Relaxed surfaces of ThAlAu2In (P4/nmm)

Miller indices refer to the conventional cell with roughly a = 4.3 Å, c = 11.9 Å. A slab's termination, or an adsorbate's site, needn't be the most stable one. Unless it was free, the lattice is the bulk crystal's, which may come from another functional.

A (112) slab (6 Al, 12 Au, 6 In and 6 Th atoms), relaxed in RPBE:
30
Lattice="6.1352 0 0 0 13.5341 0 0 0 22.5216" pbc="T T F"
In 1.594 3.691 8.109
In 4.541 3.691 8.109
Au 0 12.445 8.083
Au 0 6.035 8.406
Al 1.715 10.572 8.413
Al 4.42 10.572 8.413
Th 3.068 0.322 8.849
Th 3.068 7.55 8.832
Au 0 1.481 9.072
Au 0 8.721 9.165
Au 3.068 4.939 10.495
Au 3.068 11.35 10.646
Th 0 12.52 11.105
In 1.533 2.595 11.261
In 4.602 2.595 11.261
Al 1.49 9.362 11.261
Al 4.645 9.362 11.261
Th 0 6.205 11.417
Au 3.068 7.375 11.876
Au 3.068 0.252 12.027
Au 0 3.71 13.45
Au 0 10.004 13.357
Th 3.068 4.869 13.673
Th 3.068 11.175 13.69
Al 1.715 8.153 14.108
Al 4.42 8.153 14.108
Au 0 12.69 14.116
In 1.594 1.5 14.412
In 4.541 1.5 14.412
Au 0 6.28 14.439

A (112) slab with N added as an adsorbate (6 Al, 12 Au, 6 In, 1 N and 6 Th atoms), relaxed in RPBE with the first 17 atoms held:
31
Lattice="6.1352 0 0 0 13.5341 0 0 0 22.5216" pbc="T T F"
Au 0 12.445 6.833
In 1.594 3.691 6.859
In 4.541 3.691 6.859
Au 0 6.035 7.156
Al 1.715 10.572 7.163
Al 4.42 10.572 7.163
Th 3.068 0.322 7.599
Th 3.068 7.55 7.582
Au 0 1.481 7.822
Au 0 8.721 7.915
Au 3.068 4.939 9.245
Au 3.068 11.35 9.396
Th 0 12.52 9.855
In 1.533 2.595 10.011
In 4.602 2.595 10.011
Al 1.49 9.362 10.011
Al 4.645 9.362 10.011
Th 0 6.277 10.19
Au 3.068 7.331 10.687
Au 3.068 0.268 10.757
Au 0 10.104 11.988
Au 0 3.744 12.196
Th 3.068 4.75 12.4
Th 3.068 11.203 12.655
Al 1.651 8.204 12.801
Al 4.484 8.204 12.801
Au 0.001 12.732 12.897
In 1.588 1.528 13.163
In 4.547 1.527 13.162
Au 6.134 6.313 13.221
N 3.067 9.235 13.522
